Relaxed structures from a DFT study of B in place of Al at the 180° domain wall on (21-30) in wurtzite AlN

They can include metastable forms and reference structures, such as a clean host or a free molecule. Learned potentials proposed many of the starting structures, and made any amorphous part.

The defect with the wall at one place (Al107BN108), relaxed in r2SCAN+rVV10:
216
Lattice="9.9454 0 0 0 8.2116 0 -0.0002 2.931 27.5021" pbc="T T T"
N 2.641 0.241 0.364
N 7.616 0.239 0.36
Al 4.557 0.253 0.37
Al 9.531 0.253 0.363
N 0.154 1.986 0.705
Al 2.07 1.973 0.71
N 5.128 1.985 0.708
Al 7.045 1.971 0.708
N 2.638 5.526 1.39
Al 4.559 5.529 1.398
N 7.611 5.525 1.388
Al 9.532 5.529 1.395
N 0.168 7.281 1.701
Al 2.056 7.274 1.696
N 5.141 7.281 1.705
Al 7.03 7.273 1.694
N 2.652 2.589 2.385
Al 4.544 2.588 2.381
N 7.625 2.588 2.384
Al 9.516 2.587 2.379
N 0.166 4.343 2.724
Al 2.058 4.347 2.718
N 5.139 4.343 2.726
Al 7.031 4.346 2.717
N 2.647 7.865 3.398
Al 4.545 7.868 3.403
N 7.62 7.865 3.397
Al 9.518 7.868 3.402
N 0.161 1.416 3.742
Al 2.06 1.413 3.742
N 5.134 1.416 3.742
Al 7.033 1.413 3.742
N 2.648 4.93 4.418
Al 4.546 4.93 4.422
N 7.621 4.929 4.418
Al 9.518 4.93 4.422
N 0.161 6.692 4.757
Al 2.061 6.692 4.756
N 5.134 6.692 4.757
Al 7.035 6.691 4.755
N 2.647 1.999 5.439
Al 4.548 1.999 5.44
N 7.62 1.998 5.439
Al 9.521 1.998 5.44
N 0.161 3.761 5.779
Al 2.059 3.76 5.774
N 5.134 3.76 5.778
Al 7.032 3.76 5.774
N 2.647 7.274 6.454
Al 4.546 7.277 6.454
N 7.62 7.274 6.454
Al 9.519 7.277 6.455
N 0.161 0.825 6.799
Al 2.058 0.822 6.792
N 5.133 0.825 6.797
Al 7.031 0.822 6.792
N 2.651 4.347 7.471
Al 4.544 4.343 7.478
N 7.625 4.347 7.47
Al 9.517 4.343 7.479
N 0.165 6.101 7.816
Al 2.057 6.102 7.816
N 5.138 6.101 7.812
Al 7.03 6.102 7.817
N 2.654 1.411 8.49
Al 4.542 1.417 8.499
N 7.627 1.409 8.49
Al 9.514 1.417 8.501
N 0.149 3.166 8.811
Al 2.071 3.162 8.799
N 5.125 3.164 8.806
Al 7.046 3.161 8.798
N 2.64 6.705 9.489
Al 4.556 6.718 9.487
N 7.615 6.702 9.492
Al 9.531 6.717 9.494
Al 2.069 8.438 9.825
N 5.129 8.45 9.829
Al 7.045 8.436 9.824
N 0.154 8.451 9.834
Al 0.256 3.773 10.594
N 2.17 3.76 10.581
Al 5.228 3.772 10.586
N 7.144 3.759 10.581
Al 2.74 5.492 10.927
N 4.658 5.505 10.924
Al 7.715 5.49 10.931
N 9.63 5.506 10.939
Al 0.255 9.049 11.617
N 2.175 9.046 11.603
Al 5.227 9.048 11.611
N 7.148 9.044 11.604
Al 2.757 2.581 11.911
N 4.644 2.587 11.918
Al 7.73 2.58 11.913
N 9.618 2.589 11.93
Al 0.267 6.107 12.619
N 2.159 6.108 12.602
Al 5.243 6.107 12.597
N 7.136 6.107 12.607
Al 2.753 7.866 12.932
N 4.646 7.862 12.937
Al 7.728 7.868 12.936
N 9.62 7.868 12.95
Al 0.269 3.179 13.631
N 2.166 3.173 13.611
Al 5.24 3.175 13.614
N 7.137 3.172 13.611
Al 2.751 4.931 13.957
N 4.652 4.933 13.955
Al 7.725 4.927 13.966
N 9.623 4.931 13.995
Al 0.265 8.461 14.647
N 2.163 8.452 14.629
Al 5.241 8.451 14.632
N 7.138 8.452 14.634
Al 2.75 2 14.967
N 4.652 2 14.967
Al 7.724 2.005 14.972
N 9.623 2.022 14.998
N 2.157 5.52 15.644
Al 0.268 5.517 15.704
Al 5.233 5.506 15.655
N 7.144 5.502 15.664
Al 2.755 7.275 15.976
N 4.654 7.272 15.979
Al 7.721 7.272 15.983
N 9.615 7.274 15.98
Al 0.266 2.596 16.711
N 2.156 2.576 16.661
Al 5.234 2.594 16.662
N 7.146 2.599 16.666
Al 2.688 4.345 17.011
N 4.6 4.343 17.005
Al 7.762 4.353 17.038
N 9.69 4.397 17.189
Al 0.268 7.803 17.673
Al 5.233 7.848 17.677
N 7.141 7.845 17.684
N 2.158 7.857 17.663
Al 2.755 9.611 18.003
N 4.655 9.614 18.004
Al 7.721 9.61 18.008
N 9.616 9.574 18.01
B 0.297 4.92 18.678
N 1.953 4.927 18.679
Al 5.218 4.928 18.679
N 7.094 4.93 18.679
N 9.688 6.483 18.977
Al 7.761 6.641 19.007
Al 2.688 6.665 19.013
N 4.599 6.67 19.014
Al 0.269 10.242 19.656
N 2.158 10.206 19.686
Al 5.233 10.223 19.691
N 7.143 10.233 19.692
N 9.689 3.881 19.87
Al 2.689 3.767 20.011
N 4.599 3.764 20.016
Al 7.761 3.785 19.991
Al 0.266 7.239 20.672
N 2.155 7.276 20.708
Al 5.234 7.271 20.69
N 7.145 7.272 20.682
Al 2.75 9.033 21.035
N 4.652 9.033 21.036
Al 7.724 9.036 21.028
N 9.624 9.034 20.999
Al 5.232 4.343 21.701
N 7.143 4.343 21.691
Al 0.268 4.373 21.658
N 2.157 4.352 21.715
Al 7.721 6.105 22.049
Al 2.755 6.105 22.056
N 4.654 6.103 22.053
N 9.615 6.111 22.05
Al 0.264 9.618 22.708
N 2.163 9.623 22.728
Al 5.238 9.62 22.731
N 7.138 9.62 22.726
Al 7.725 3.172 23.047
N 9.624 3.179 23.016
Al 2.751 3.173 23.058
N 4.651 3.173 23.062
Al 0.266 6.693 23.739
N 2.165 6.689 23.748
Al 5.238 6.69 23.746
N 7.135 6.688 23.744
Al 2.753 8.448 24.082
N 4.65 8.449 24.088
Al 7.727 8.447 24.078
N 9.624 8.453 24.077
Al 0.265 3.756 24.738
N 7.136 3.759 24.748
N 2.158 3.76 24.753
Al 5.241 3.756 24.761
Al 2.755 5.513 25.104
N 4.647 5.512 25.101
Al 7.729 5.514 25.101
N 9.62 5.513 25.092
Al 0.27 9.043 25.78
N 2.157 9.036 25.778
Al 5.243 9.042 25.787
N 7.13 9.034 25.776
Al 2.738 10.787 26.083
N 4.661 10.79 26.092
Al 7.712 10.785 26.078
N 9.633 10.793 26.077
Al 0.255 6.129 26.769
N 2.171 6.117 26.776
Al 5.228 6.13 26.774
N 7.145 6.115 26.774
Al 7.714 7.85 27.109
Al 2.741 7.851 27.111
N 4.657 7.862 27.118
N 9.63 7.863 27.112

The defect with the wall at one place (Al107BN108), relaxed in r2SCAN+rVV10:
216
Lattice="9.9454 0 0 0 8.2116 0 -0.0002 2.931 27.5021" pbc="T T T"
N 2.64 0.24 0.387
N 7.614 0.242 0.387
Al 4.557 0.254 0.392
Al 9.529 0.255 0.4
N 0.154 1.988 0.745
Al 2.07 1.972 0.736
N 5.127 1.987 0.729
Al 7.045 1.974 0.733
N 2.636 5.526 1.41
Al 4.558 5.53 1.417
N 7.61 5.527 1.409
Al 9.53 5.531 1.423
N 0.166 7.283 1.736
Al 2.054 7.274 1.719
N 5.141 7.28 1.724
Al 7.028 7.274 1.717
N 2.648 2.589 2.413
Al 4.541 2.588 2.403
N 7.626 2.59 2.408
Al 9.518 2.588 2.425
Al 2.057 4.349 2.742
N 5.138 4.343 2.743
Al 7.032 4.348 2.738
N 0.165 4.35 2.756
N 2.648 7.865 3.417
Al 4.545 7.868 3.42
N 7.619 7.867 3.417
Al 9.515 7.872 3.437
N 0.161 1.412 3.801
Al 2.06 1.409 3.772
N 5.133 1.415 3.76
Al 7.033 1.413 3.763
N 2.646 4.934 4.44
Al 4.544 4.932 4.438
N 7.621 4.934 4.435
Al 9.519 4.943 4.454
N 0.161 6.715 4.804
Al 2.061 6.698 4.778
N 5.133 6.693 4.773
Al 7.034 6.694 4.774
N 2.64 1.984 5.47
Al 4.551 1.988 5.461
N 7.627 2.002 5.451
Al 9.517 1.999 5.51
N 0.17 3.756 5.786
Al 2.063 3.754 5.789
N 5.13 3.753 5.785
Al 7.029 3.756 5.783
N 2.638 7.292 6.473
Al 4.55 7.287 6.468
N 7.628 7.269 6.467
Al 9.518 7.289 6.517
Al 2.023 0.834 6.844
N 5.184 0.824 6.811
Al 7.095 0.826 6.817
N 0.096 0.878 6.994
N 2.643 4.327 7.49
Al 4.551 4.329 7.483
N 7.627 4.338 7.469
Al 9.516 4.285 7.48
N 0.169 6.056 7.817
Al 2.064 6.092 7.814
N 5.129 6.095 7.81
Al 7.03 6.092 7.81
N 2.69 1.411 8.485
Al 4.566 1.409 8.485
N 7.83 1.408 8.485
B 9.488 1.401 8.484
N 0.097 2.965 8.782
Al 2.023 3.122 8.813
Al 7.096 3.146 8.819
N 5.185 3.152 8.82
N 2.642 6.714 9.498
Al 4.551 6.704 9.498
N 7.627 6.687 9.492
Al 9.516 6.724 9.463
N 0.096 8.574 9.676
Al 2.024 8.478 9.797
N 5.184 8.456 9.822
Al 7.095 8.46 9.818
Al 9.519 3.72 10.477
N 2.639 3.754 10.488
Al 4.551 3.752 10.496
N 7.629 3.757 10.514
N 0.161 5.515 10.805
Al 2.061 5.518 10.834
N 5.132 5.515 10.842
Al 7.035 5.515 10.841
N 2.641 9.036 11.497
Al 4.552 9.036 11.507
N 7.627 9.045 11.521
Al 9.517 9.066 11.464
N 0.169 2.592 11.856
Al 2.064 2.586 11.855
N 5.13 2.585 11.86
Al 7.03 2.587 11.862
N 2.647 6.101 12.532
Al 4.547 6.102 12.537
N 7.621 6.104 12.534
Al 9.52 6.099 12.514
N 0.161 7.872 12.822
Al 2.059 7.865 12.853
N 5.133 7.866 12.868
Al 7.034 7.866 12.864
Al 9.518 3.174 13.545
N 2.649 3.169 13.55
Al 4.546 3.172 13.552
N 7.62 3.17 13.554
N 0.16 4.935 13.882
Al 2.058 4.928 13.884
N 5.134 4.931 13.894
Al 7.032 4.929 13.888
Al 9.52 8.449 14.544
Al 4.543 8.449 14.567
N 2.649 8.452 14.554
N 7.627 8.453 14.559
N 0.165 1.994 14.898
Al 2.056 1.995 14.907
N 5.138 1.993 14.907
Al 7.03 1.995 14.91
N 2.654 5.516 15.582
Al 4.542 5.523 15.593
N 7.627 5.517 15.584
Al 9.515 5.525 15.585
N 0.152 7.274 15.883
Al 2.072 7.267 15.884
N 5.124 7.271 15.898
Al 7.046 7.269 15.889
N 2.64 2.597 16.58
Al 4.556 2.612 16.58
N 7.614 2.599 16.582
Al 9.53 2.611 16.575
N 0.155 4.345 16.918
Al 2.07 4.331 16.915
N 5.128 4.344 16.924
Al 7.044 4.332 16.917
Al 0.254 7.877 17.67
N 2.169 7.863 17.668
Al 5.228 7.877 17.679
N 7.144 7.865 17.673
Al 2.74 9.595 18.017
N 4.657 9.61 18.017
Al 7.715 9.597 18.018
N 9.631 9.61 18.013
Al 0.253 4.942 18.703
N 2.174 4.938 18.696
Al 5.226 4.942 18.706
N 7.147 4.939 18.698
Al 2.755 6.686 19.002
N 4.644 6.693 19.013
Al 7.729 6.687 19.004
N 9.618 6.694 19.009
Al 0.269 10.212 19.687
N 2.161 10.213 19.692
Al 5.242 10.212 19.689
N 7.134 10.213 19.693
Al 2.753 3.759 20.025
N 4.646 3.756 20.034
Al 7.727 3.76 20.026
N 9.619 3.756 20.032
Al 0.267 7.281 20.71
N 2.165 7.278 20.705
Al 5.24 7.281 20.712
N 7.138 7.278 20.706
Al 2.752 9.037 21.05
N 9.624 9.04 21.05
N 4.651 9.04 21.05
Al 7.725 9.037 21.05
Al 0.267 4.343 21.73
N 2.164 4.342 21.726
Al 5.239 4.343 21.73
N 7.137 4.343 21.726
Al 2.75 6.104 22.063
N 4.651 6.104 22.065
Al 7.724 6.104 22.064
N 9.624 6.105 22.065
Al 0.265 9.623 22.748
N 2.165 9.623 22.747
Al 5.237 9.623 22.748
N 7.138 9.623 22.747
Al 2.753 3.173 23.082
N 4.651 3.173 23.086
Al 7.726 3.173 23.082
N 9.624 3.174 23.087
Al 0.266 6.69 23.763
N 2.165 6.686 23.762
Al 5.238 6.69 23.762
N 7.138 6.687 23.762
Al 2.754 8.446 24.1
N 4.652 8.449 24.105
Al 7.726 8.447 24.1
N 9.624 8.45 24.107
Al 0.268 3.756 24.787
N 2.16 3.76 24.778
Al 5.24 3.756 24.786
N 7.133 3.76 24.779
Al 2.755 5.515 25.125
N 4.647 5.514 25.12
Al 7.728 5.515 25.124
N 9.62 5.514 25.123
Al 0.27 9.042 25.809
N 2.158 9.034 25.798
Al 5.243 9.042 25.807
N 7.131 9.035 25.798
Al 2.739 10.785 26.106
N 4.66 10.789 26.114
Al 7.714 10.786 26.107
N 9.635 10.79 26.119
Al 0.254 6.13 26.802
N 2.17 6.115 26.799
Al 5.228 6.131 26.795
N 7.145 6.118 26.797
Al 2.74 7.849 27.132
N 4.655 7.863 27.137
Al 7.715 7.851 27.133
N 9.631 7.864 27.142

The defect with the wall at one place (Al107BN108), relaxed in r2SCAN+rVV10:
216
Lattice="9.9454 0 0 0 8.2116 0 -0.0002 2.931 27.5021" pbc="T T T"
N 2.64 0.24 0.375
N 7.613 0.24 0.374
Al 4.556 0.253 0.381
Al 9.529 0.253 0.381
N 0.153 1.986 0.718
Al 2.069 1.972 0.719
N 5.126 1.986 0.717
Al 7.043 1.972 0.719
N 2.636 5.526 1.399
Al 4.557 5.53 1.408
N 7.609 5.526 1.399
Al 9.53 5.529 1.409
N 0.166 7.281 1.717
Al 2.054 7.274 1.706
N 5.139 7.281 1.715
Al 7.027 7.273 1.706
N 2.649 2.589 2.395
Al 4.541 2.588 2.39
N 7.622 2.589 2.394
Al 9.514 2.588 2.392
N 0.163 4.343 2.739
Al 2.056 4.347 2.729
N 5.136 4.343 2.736
Al 7.029 4.347 2.729
N 2.644 7.866 3.408
Al 4.542 7.869 3.413
N 7.617 7.866 3.408
Al 9.515 7.869 3.415
N 0.158 1.417 3.755
Al 2.057 1.414 3.753
N 5.131 1.417 3.752
Al 7.03 1.413 3.752
N 2.644 4.929 4.43
Al 4.543 4.93 4.433
N 7.618 4.929 4.429
Al 9.516 4.93 4.438
N 0.158 6.692 4.769
Al 2.058 6.692 4.765
N 5.131 6.692 4.765
Al 7.031 6.691 4.764
N 2.644 2 5.449
Al 4.544 2 5.449
N 7.617 1.999 5.448
Al 9.517 2 5.454
N 0.158 3.762 5.801
Al 2.055 3.761 5.787
N 5.131 3.761 5.789
Al 7.029 3.76 5.786
N 2.644 7.275 6.462
Al 4.543 7.278 6.46
N 7.617 7.274 6.461
Al 9.516 7.279 6.465
N 0.158 0.826 6.812
Al 2.056 0.823 6.803
N 5.128 0.825 6.805
Al 7.026 0.821 6.798
N 2.645 4.346 7.486
Al 4.54 4.343 7.49
N 7.622 4.348 7.483
Al 9.514 4.345 7.507
N 0.162 6.108 7.827
Al 2.054 6.105 7.825
N 5.135 6.102 7.816
Al 7.026 6.103 7.822
N 2.648 1.412 8.502
Al 4.537 1.419 8.508
N 7.624 1.408 8.491
Al 9.509 1.419 8.514
Al 2.058 3.161 8.814
N 5.126 3.163 8.815
Al 7.047 3.156 8.808
N 0.135 3.162 8.851
N 2.64 6.712 9.494
Al 4.559 6.724 9.489
N 7.609 6.705 9.495
Al 9.526 6.728 9.503
Al 2.057 8.442 9.836
Al 7.047 8.441 9.829
N 5.133 8.454 9.835
N 0.139 8.47 9.865
N 7.156 3.737 10.596
Al 0.263 3.766 10.649
N 2.168 3.762 10.587
Al 5.225 3.759 10.597
Al 2.749 5.488 10.919
N 4.665 5.499 10.914
Al 7.713 5.48 10.921
N 9.623 5.497 10.917
N 2.17 9.038 11.612
Al 5.227 9.058 11.614
N 7.165 9.057 11.605
Al 0.26 9.061 11.666
Al 2.699 2.581 11.928
N 4.599 2.585 11.926
Al 7.77 2.587 11.949
N 9.687 2.638 12.112
Al 0.276 6.046 12.588
N 2.159 6.102 12.584
Al 5.241 6.091 12.591
N 7.142 6.088 12.602
N 9.617 7.811 12.933
Al 2.762 7.853 12.922
N 4.656 7.851 12.925
Al 7.728 7.851 12.921
B 0.304 3.167 13.606
N 1.958 3.17 13.601
Al 5.225 3.173 13.602
N 7.099 3.171 13.596
N 9.693 4.725 13.898
Al 2.693 4.906 13.935
N 4.604 4.914 13.932
Al 7.766 4.88 13.926
N 2.163 8.445 14.608
Al 0.275 8.481 14.581
Al 5.239 8.463 14.614
N 7.148 8.471 14.611
N 9.694 2.122 14.791
Al 2.692 2.007 14.931
N 4.604 2.004 14.935
Al 7.765 2.025 14.909
Al 0.27 5.48 15.593
N 2.16 5.517 15.629
Al 5.238 5.511 15.609
N 7.15 5.512 15.601
Al 7.727 7.277 15.947
N 9.627 7.274 15.92
Al 2.754 7.274 15.956
N 4.656 7.273 15.956
Al 0.272 2.614 16.579
N 2.161 2.592 16.637
Al 5.237 2.583 16.621
N 7.147 2.583 16.611
Al 2.759 4.345 16.976
N 4.658 4.344 16.973
Al 7.724 4.345 16.969
N 9.619 4.352 16.971
Al 0.269 7.858 17.627
N 2.166 7.863 17.648
Al 5.243 7.861 17.649
N 7.141 7.86 17.644
N 9.627 9.629 17.937
Al 2.753 9.624 17.982
N 4.655 9.623 17.982
Al 7.727 9.623 17.97
Al 0.269 4.933 18.66
N 2.167 4.932 18.668
Al 5.241 4.931 18.666
N 7.138 4.931 18.663
Al 2.754 6.692 19.005
N 4.653 6.691 19.006
Al 7.728 6.691 19.001
N 9.626 6.695 18.995
Al 0.266 10.209 19.655
N 2.164 10.208 19.676
Al 5.242 10.209 19.677
N 7.143 10.208 19.671
Al 2.753 3.756 20.02
N 4.653 3.756 20.021
Al 7.728 3.757 20.016
N 9.626 3.757 20.013
Al 0.268 7.278 20.692
N 2.166 7.277 20.699
Al 5.24 7.277 20.699
N 7.139 7.276 20.697
Al 2.753 9.038 21.035
N 4.653 9.038 21.037
Al 7.727 9.037 21.032
N 9.626 9.041 21.024
Al 0.267 4.341 21.711
N 2.165 4.343 21.714
Al 5.24 4.343 21.715
N 7.139 4.342 21.712
Al 2.753 6.103 22.055
N 4.652 6.103 22.055
Al 7.726 6.103 22.053
N 9.625 6.104 22.05
Al 0.265 9.623 22.727
N 2.165 9.622 22.733
Al 5.238 9.622 22.735
N 7.139 9.622 22.73
Al 2.754 3.171 23.069
N 4.652 3.172 23.073
Al 7.727 3.172 23.068
N 9.624 3.173 23.07
Al 0.266 6.689 23.747
N 7.138 6.686 23.749
N 2.165 6.686 23.75
Al 5.239 6.689 23.75
Al 2.754 8.446 24.087
N 4.652 8.449 24.092
Al 7.727 8.446 24.085
N 9.625 8.45 24.088
Al 0.268 3.755 24.771
N 2.16 3.76 24.765
Al 5.24 3.756 24.773
N 7.133 3.759 24.764
Al 2.755 5.514 25.112
N 4.647 5.514 25.108
Al 7.728 5.514 25.111
N 9.62 5.514 25.106
Al 0.27 9.041 25.792
N 2.158 9.034 25.785
Al 5.243 9.041 25.794
N 7.131 9.034 25.784
Al 2.739 10.785 26.093
N 4.66 10.789 26.102
Al 7.713 10.785 26.093
N 9.633 10.789 26.101
Al 0.254 6.131 26.782
N 2.171 6.117 26.785
Al 5.227 6.131 26.782
N 7.144 6.117 26.784
Al 2.74 7.85 27.12
N 4.656 7.863 27.126
Al 7.714 7.85 27.12
N 9.629 7.864 27.126

The defect with the wall at one place (Al107BN108), relaxed in r2SCAN+rVV10:
216
Lattice="9.9454 0 0 0 8.2116 0 -0.0002 2.931 27.5021" pbc="T T T"
N 2.642 0.24 0.375
N 7.615 0.239 0.375
Al 4.557 0.252 0.381
Al 9.53 0.252 0.381
N 0.154 1.986 0.717
Al 2.071 1.972 0.719
N 5.128 1.986 0.717
Al 7.044 1.972 0.719
N 2.637 5.526 1.399
Al 4.559 5.529 1.408
N 7.611 5.525 1.4
Al 9.532 5.529 1.409
N 0.168 7.281 1.717
Al 2.056 7.273 1.706
N 5.141 7.28 1.716
Al 7.029 7.273 1.707
N 2.651 2.589 2.394
Al 4.543 2.588 2.39
N 7.624 2.589 2.394
Al 9.516 2.588 2.391
N 0.165 4.343 2.74
Al 2.058 4.347 2.73
N 5.138 4.343 2.737
Al 7.032 4.347 2.731
N 2.647 7.866 3.408
Al 4.545 7.868 3.414
N 7.62 7.865 3.409
Al 9.517 7.869 3.415
N 0.161 1.417 3.753
Al 2.06 1.414 3.751
N 5.134 1.416 3.75
Al 7.033 1.413 3.751
N 2.647 4.93 4.43
Al 4.546 4.93 4.434
N 7.62 4.929 4.433
Al 9.518 4.931 4.439
N 0.161 6.693 4.77
Al 2.061 6.693 4.765
N 5.134 6.692 4.767
Al 7.034 6.691 4.766
N 2.648 2 5.446
Al 4.547 1.999 5.447
N 7.621 1.999 5.446
Al 9.52 2 5.451
N 0.16 3.761 5.8
Al 2.06 3.76 5.788
N 5.135 3.758 5.79
Al 7.035 3.758 5.793
N 2.648 7.279 6.462
Al 4.548 7.277 6.465
N 7.62 7.276 6.465
Al 9.52 7.279 6.469
N 0.162 0.83 6.809
Al 2.06 0.828 6.8
N 5.133 0.827 6.803
Al 7.03 0.826 6.799
N 2.649 4.344 7.483
Al 4.55 4.343 7.487
N 7.621 4.339 7.492
Al 9.519 4.347 7.502
N 0.162 6.111 7.83
Al 2.059 6.105 7.816
N 5.134 6.104 7.822
Al 7.031 6.101 7.819
N 2.652 1.416 8.497
Al 4.546 1.409 8.505
N 7.623 1.412 8.492
Al 9.513 1.415 8.507
Al 2.053 3.169 8.836
N 5.142 3.166 8.848
N 0.165 3.165 8.864
Al 7.039 3.164 8.858
N 2.656 6.702 9.51
Al 4.547 6.696 9.524
N 7.625 6.685 9.518
Al 9.511 6.708 9.531
Al 2.058 8.448 9.826
N 5.132 8.442 9.831
Al 7.051 8.44 9.824
N 0.133 8.467 9.857
N 7.656 3.747 10.532
N 2.62 3.78 10.506
Al 4.531 3.776 10.515
Al 9.571 3.781 10.568
N 0.16 5.523 10.84
Al 2.068 5.517 10.833
N 5.136 5.501 10.843
Al 7.055 5.483 10.845
N 2.159 9.035 11.604
Al 5.224 9.061 11.605
N 7.158 9.053 11.601
Al 0.256 9.067 11.655
Al 2.663 2.571 11.949
N 4.594 2.564 11.95
Al 7.756 2.561 11.985
N 9.698 2.634 12.128
Al 0.257 6.056 12.628
N 2.171 6.111 12.611
Al 5.222 6.097 12.626
N 7.156 6.09 12.625
Al 7.727 7.844 12.918
N 9.61 7.819 12.929
Al 2.762 7.851 12.916
N 4.651 7.854 12.921
B 0.299 3.162 13.594
N 1.947 3.176 13.601
Al 5.22 3.17 13.595
N 7.091 3.173 13.601
N 9.682 4.724 13.896
Al 2.693 4.909 13.93
N 4.597 4.907 13.935
Al 7.764 4.882 13.922
N 2.16 8.45 14.604
Al 0.271 8.486 14.579
Al 5.236 8.466 14.612
N 7.144 8.473 14.608
N 9.688 2.121 14.794
Al 2.691 2.009 14.933
N 4.602 2.006 14.938
Al 7.761 2.024 14.915
Al 0.267 5.478 15.595
N 2.156 5.515 15.628
Al 5.237 5.509 15.612
N 7.146 5.51 15.602
Al 7.723 7.276 15.944
N 9.624 7.273 15.916
Al 2.75 7.274 15.952
N 4.653 7.273 15.952
Al 0.268 2.613 16.579
N 2.158 2.593 16.636
Al 5.234 2.583 16.622
N 7.144 2.583 16.614
Al 2.755 4.346 16.976
N 4.655 4.344 16.974
Al 7.721 4.345 16.97
N 9.616 4.351 16.971
Al 0.266 7.858 17.624
N 2.164 7.863 17.645
Al 5.24 7.861 17.647
N 7.138 7.859 17.643
N 9.625 9.629 17.938
Al 2.75 9.624 17.981
N 4.652 9.623 17.983
Al 7.725 9.622 17.971
Al 0.267 4.933 18.66
N 2.165 4.932 18.668
Al 5.239 4.931 18.667
N 7.136 4.93 18.664
Al 2.752 6.692 19.003
N 4.651 6.691 19.005
Al 7.726 6.691 19
N 9.624 6.695 18.994
Al 0.264 10.209 19.655
N 2.163 10.208 19.676
Al 5.24 10.208 19.678
N 7.141 10.207 19.672
Al 2.752 3.756 20.02
N 4.651 3.756 20.021
Al 7.726 3.756 20.017
N 9.624 3.756 20.013
Al 0.266 7.278 20.691
N 2.164 7.277 20.698
Al 5.239 7.277 20.699
N 7.138 7.276 20.696
Al 2.751 9.037 21.035
N 4.651 9.038 21.037
Al 7.726 9.037 21.032
N 9.624 9.04 21.024
Al 0.266 4.341 21.711
N 2.164 4.342 21.714
Al 5.239 4.342 21.716
N 7.138 4.342 21.713
N 9.624 6.104 22.05
Al 2.752 6.103 22.054
N 4.651 6.103 22.055
Al 7.725 6.103 22.053
Al 0.264 9.623 22.727
N 2.164 9.622 22.733
Al 5.238 9.622 22.735
N 7.139 9.622 22.731
Al 2.753 3.171 23.069
N 4.651 3.172 23.073
Al 7.726 3.171 23.068
N 9.624 3.172 23.07
Al 0.266 6.689 23.746
Al 5.239 6.689 23.75
N 7.138 6.686 23.749
N 2.165 6.686 23.75
Al 2.754 8.446 24.086
N 4.652 8.449 24.093
Al 7.727 8.446 24.085
N 9.625 8.449 24.088
Al 0.268 3.755 24.77
N 2.16 3.759 24.765
Al 5.241 3.755 24.773
N 7.134 3.759 24.765
Al 2.756 5.514 25.111
N 4.648 5.513 25.108
Al 7.729 5.514 25.111
N 9.62 5.514 25.106
Al 0.27 9.041 25.792
N 2.158 9.034 25.785
Al 5.243 9.041 25.794
N 7.131 9.033 25.785
Al 2.74 10.785 26.093
N 4.661 10.788 26.102
Al 7.713 10.785 26.093
N 9.634 10.788 26.101
Al 0.255 6.13 26.781
N 2.171 6.117 26.784
Al 5.228 6.13 26.782
N 7.145 6.116 26.784
Al 7.715 7.85 27.12
Al 2.741 7.85 27.12
N 4.657 7.863 27.127
N 9.63 7.863 27.126
